Relaxed structures: ZrNI on WSi2N4

In the stack, the two sheets are strained by up to about 3% to share a cell.

The stack (I8N36Si14W7Zr8), relaxed in r2SCAN+rVV10:
73
Lattice="7.558 0 0 3.779 6.5455 0 0 0 31.4189" pbc="T T F"
N 1.62 0.312 6.976
N 6.479 1.247 6.976
N 3.779 2.182 6.976
N 8.638 3.117 6.976
N 5.939 4.052 6.976
N 3.239 4.987 6.976
N 8.098 5.922 6.976
Si 3.239 0.623 7.484
Si 8.098 1.558 7.484
Si 5.399 2.494 7.484
Si 2.699 3.429 7.484
Si 7.558 4.364 7.484
Si 4.859 5.299 7.484
Si 9.718 6.234 7.484
N 3.239 0.623 9.217
N 8.098 1.558 9.216
N 5.399 2.494 9.217
N 2.699 3.429 9.216
N 7.558 4.364 9.217
N 4.859 5.299 9.217
N 9.718 6.234 9.216
W 0.001 0 10.485
W 4.859 0.935 10.485
W 2.16 1.87 10.485
W 7.018 2.805 10.485
W 4.319 3.74 10.485
W 9.178 4.675 10.485
W 6.479 5.611 10.485
N 3.24 0.624 11.754
N 8.1 1.559 11.751
N 5.398 2.494 11.753
N 2.699 3.428 11.754
N 7.558 4.364 11.755
N 4.859 5.298 11.753
N 9.717 6.234 11.751
Si 3.239 0.624 13.486
Si 8.099 1.558 13.482
Si 5.399 2.494 13.485
Si 2.699 3.428 13.486
Si 7.559 4.364 13.487
Si 4.858 5.298 13.484
Si 9.718 6.234 13.481
N 1.619 0.31 13.989
N 6.48 1.247 13.982
N 3.78 2.182 13.996
N 8.638 3.116 13.994
N 5.939 4.052 13.995
N 3.237 4.988 13.987
N 8.099 5.923 13.993
I 2.201 1.263 17.493
I 5.974 1.261 17.496
I 4.092 4.532 17.493
I 7.867 4.532 17.492
Zr 4.089 2.352 19.684
Zr 7.868 2.352 19.684
Zr 5.978 5.624 19.683
Zr 9.757 5.625 19.684
N 0.31 0.17 20.079
N 4.088 0.169 20.08
N 2.199 3.444 20.08
N 5.979 3.443 20.081
N 4.088 2.352 21.803
N 7.867 2.352 21.803
N 5.977 5.625 21.803
N 9.757 5.625 21.803
Zr 0.309 0.17 22.2
Zr 4.088 0.17 22.2
Zr 2.199 3.442 22.2
Zr 5.978 3.443 22.2
I 2.199 1.261 24.391
I 5.978 1.261 24.391
I 4.089 4.533 24.391
I 7.868 4.533 24.391
